Relaxed structures from a DFT study of the aqueous cleavage of the Si-N bond of Si(NH2)2F-NHSiH3 (a cluster model of silicon nitride) by water (helped by NH4⁺); 3 further explicit waters

They can include metastable forms and fragments. Learned potentials proposed many of the starting structures.

The reactants' complex (1 F, 20 H, 4 N, 4 O and 2 Si atoms, charge +1, singlet), relaxed in B3LYP-D4 in a continuum of water:
31
pbc="F F F"
N -0.387 1.649 -1.965
Si 0.641 1.642 -0.596
N -0.329 2.062 0.754
F 1.872 2.699 -0.781
N 1.464 0.158 -0.383
Si 3.135 -0.192 -0.762
O 1.36 -0.337 2.572
N -2.173 -0.677 -1.497
O -0.195 -2.387 -0.464
O -2.476 0.236 1.188
O -0.92 -1.885 2.109
H 0.046 1.495 -2.877
H -1.608 0.134 -1.837
H 0.132 2.059 1.666
H -0.879 2.92 0.671
H 0.868 -0.681 -0.452
H 3.472 0.079 -2.183
H 3.35 -1.63 -0.479
H 4.027 0.628 0.091
H 2.16 -0.819 2.829
H 1.484 -0.132 1.62
H -2.609 -0.394 -0.599
H -1.068 2.407 -2.044
H -1.524 -1.468 -1.297
H -2.883 -0.945 -2.185
H 0.067 -3.304 -0.629
H -0.446 -2.336 0.496
H -3.165 0.68 1.704
H -1.75 0.904 1.07
H -1.557 -1.17 1.88
H -0.109 -1.397 2.38

The products' complex (1 F, 20 H, 4 N, 4 O and 2 Si atoms, charge +1, singlet), relaxed in B3LYP-D4 in a continuum of water:
31
pbc="F F F"
N 0.556 -1.24 -0.542
Si -0.223 0.08 -1.733
N 0.877 -0.802 -3.17
F -0.771 1.153 -2.954
N -0.143 -1.2 2.389
Si -1.861 -1.205 2.642
O -1.132 0.857 -0.452
N -0.037 2.298 1.535
O -1.475 -1.084 -2.069
O 1.175 1.08 -1.392
O 2.534 1.232 0.918
H 1.58 -1.233 -0.552
H 0.275 -1.101 0.45
H 1.884 -0.671 -3.043
H 0.641 -0.39 -4.077
H 0.38 -0.436 2.821
H -2.352 0.177 2.43
H -2.29 -1.65 3.998
H -2.475 -2.122 1.65
H -0.543 1.756 0.769
H -2.02 0.491 -0.351
H 2.643 0.334 1.264
H 0.35 -2.074 2.584
H 0.265 -2.189 -0.788
H -0.076 3.304 1.346
H 0.956 1.98 1.533
H -2.117 -0.755 -2.712
H -0.464 2.114 2.448
H 2.092 1.117 0.033
H 0.703 -1.807 -3.255
H 1.071 1.983 -1.722

An intermediate (1 F, 20 H, 4 N, 4 O and 2 Si atoms, charge +1, singlet), relaxed in B3LYP-D4 in a continuum of water:
31
pbc="F F F"
N -1.285 -0.674 -1.274
Si 0.423 -0.283 -1.256
N -0.045 1.621 -1.017
F 0.849 -1.949 -1.371
N 1.332 0.09 -2.682
Si 2.19 -1.032 -3.678
O 0.855 1.336 2.476
N -0.543 -0.927 3.415
O -1.691 2.038 1.496
O -2.318 -0.701 1.283
O 1.174 -0.156 0.255
H -1.511 -1.581 -1.681
H -1.947 -0.764 0.349
H -0.533 2.015 -1.827
H 0.789 2.199 -0.873
H 1.366 1.055 -3.003
H 2.778 -0.252 -4.801
H 1.319 -2.085 -4.264
H 3.303 -1.72 -2.973
H -2.043 1.121 1.48
H 1.086 0.877 1.628
H 0.063 -0.091 3.261
H -1.926 0.02 -1.659
H -1.022 -0.853 4.318
H 0.031 -1.777 3.409
H 1.584 -0.984 0.547
H -0.834 1.952 1.962
H -3.201 -1.096 1.256
H -1.247 -0.962 2.636
H 1.659 1.779 2.783
H -0.654 1.783 -0.197

An intermediate (1 F, 20 H, 4 N, 4 O and 2 Si atoms, charge +1, singlet), relaxed in B3LYP-D4 in a continuum of water:
31
pbc="F F F"
N 1.286 -1.736 -0.539
Si -0.224 -1.035 0.513
N 0.735 -1.711 2.091
F -0.899 -2.604 0.358
N -1.132 -0.579 -1.172
Si -2.372 0.724 -1.069
O 1.792 1.829 -1.374
N -0.161 2.498 2.213
O 0.602 0.449 0.565
O -1.549 -0.48 1.456
O 1.042 -0.114 -3.099
H 1.31 -2.76 -0.546
H 2.185 -1.414 -0.169
H 0.227 -1.44 2.938
H 0.82 -2.732 2.118
H -1.581 -1.434 -1.523
H -2.645 1.141 -2.466
H -3.601 0.163 -0.477
H -1.836 1.866 -0.312
H 2.739 1.866 -1.173
H 1.382 1.311 -0.624
H 1.386 0.678 -2.612
H -0.296 3.355 1.67
H 1.275 -1.438 -1.523
H -1.039 2.325 2.707
H -2.226 -1.151 1.614
H 0.263 1.157 1.192
H 0.539 2.714 2.927
H -0.442 -0.333 -1.908
H 1.679 -1.324 2.186
H 0.738 0.209 -3.96

An intermediate (1 F, 20 H, 4 N, 4 O and 2 Si atoms, charge +1, singlet), relaxed in B3LYP-D4 in a continuum of water:
31
pbc="F F F"
N 0.378 -1.266 -1.465
Si -0.787 -1.379 0.071
N -2.119 -1.636 1.493
F -1.409 -2.749 -0.599
N 0.502 -1.52 1.201
Si 2.239 -1.545 1.179
O -1.222 1.926 1.664
N -1.055 1.654 -2.32
O -1.544 0.033 -0.29
O 2.089 1.026 -1.295
O 1.343 2.511 0.884
H 0.981 -2.086 -1.581
H 0.996 -0.426 -1.461
H -2.094 -0.899 2.206
H -2.025 -2.531 1.986
H 0.179 -1.587 2.168
H 2.84 -0.211 1.434
H 2.697 -2.462 2.253
H 2.728 -2.037 -0.129
H -1.852 2.653 1.552
H -1.454 1.268 0.965
H 0.421 2.325 1.193
H -0.518 2.461 -1.993
H -0.18 -1.213 -2.323
H -0.537 1.258 -3.108
H 2.003 1.601 -2.069
H -1.312 0.621 -1.106
H -1.933 2.018 -2.698
H 1.913 2.229 1.615
H -3.065 -1.619 1.099
H 1.8 1.581 -0.528

An intermediate (1 F, 20 H, 4 N, 4 O and 2 Si atoms, charge +1, singlet), relaxed in B3LYP-D4 in a continuum of water:
31
pbc="F F F"
N -0.797 -0.54 -3.065
Si -0.65 0.556 -1.411
N -0.461 1.826 0.088
F -0.295 1.892 -2.47
N -0.982 -0.858 -0.326
Si 0.067 -2.22 -0.133
O 2.697 0.584 0.789
N 1.336 -0.018 3.15
O 1.074 0.206 -1.318
O -2.35 0.912 -1.508
O -1.349 -0.132 2.371
H -0.902 0.049 -3.895
H -1.615 -1.155 -3.033
H -0.256 2.768 -0.257
H -1.32 1.892 0.639
H -1.963 -1.138 -0.38
H 0.597 -2.794 -1.402
H -0.717 -3.298 0.532
H 1.228 -1.917 0.737
H 2.987 1.506 0.717
H 2.096 0.438 0.006
H 1.866 0.238 2.278
H 0.311 -0.084 2.926
H 0.019 -1.137 -3.227
H 1.488 0.694 3.872
H -1.871 -0.847 2.767
H 1.58 0.63 -2.025
H 1.67 -0.922 3.501
H -2.537 1.679 -2.064
H 0.293 1.579 0.733
H -1.246 -0.386 1.409

An intermediate (1 F, 20 H, 4 N, 4 O and 2 Si atoms, charge +1, singlet), relaxed in B3LYP-D4 in a continuum of water:
31
pbc="F F F"
N -0.683 0.985 -1.361
Si 0.645 0.044 -0.705
N 1.041 0.25 0.996
F 1.793 1.218 -1.188
N 1.403 -1.208 -1.631
Si 2.854 -1.074 -2.553
O -2.594 -0.258 1.411
N -1.761 3.002 0.294
O -0.713 -1.263 -0.16
O -0.854 1.549 2.501
O 0.271 -3.461 0.979
H -1.513 0.458 -1.635
H -0.408 1.573 -2.148
H 1.943 0.7 1.155
H 1.008 -0.6 1.559
H 0.946 -2.117 -1.671
H 3.135 -2.416 -3.13
H 4.029 -0.672 -1.736
H 2.758 -0.109 -3.682
H -2.075 0.378 1.962
H -2.96 -0.904 2.035
H -1.514 2.723 1.265
H -1.355 3.917 0.075
H -2.78 3.052 0.193
H -1.361 2.25 -0.356
H -1.44 -0.917 0.442
H -0.361 -2.098 0.261
H -0.558 1.626 3.42
H -0.097 1.124 1.984
H 1.236 -3.475 0.874
H -0.034 -4.277 0.551

An intermediate (1 F, 20 H, 4 N, 4 O and 2 Si atoms, charge +1, singlet), relaxed in B3LYP-D4 in a continuum of water:
31
pbc="F F F"
N -1.242 -0.986 -0.149
Si 0.094 -0.622 -1.428
N 0.809 -2.002 -2.116
F -1.153 -0.578 -2.588
N 0.405 1.057 -1.608
Si -0.459 2.175 -2.609
O 1.592 -2.922 1.296
N -0.991 2.603 1.325
O 1.379 -0.692 -0.059
O -0.291 -1.467 2.625
O 0.942 0.879 1.954
H -1.824 -1.773 -0.457
H -0.921 -1.208 0.811
H 0.467 -2.395 -2.988
H 1.701 -2.39 -1.829
H -1.436 3.051 2.13
H 0.147 3.512 -2.378
H -0.359 1.867 -4.059
H -1.901 2.256 -2.264
H 1.222 -3.691 0.835
H 1.523 -1.589 0.383
H -1.727 2.104 0.82
H -0.67 3.355 0.711
H 1.174 1.46 -1.076
H 0.223 1.582 1.733
H -1.881 -0.186 -0.063
H 0.884 -2.62 1.913
H -0.816 -1.514 3.437
H 0.151 -0.585 2.624
H 1.277 -0.025 0.701
H 1.681 1.347 2.372
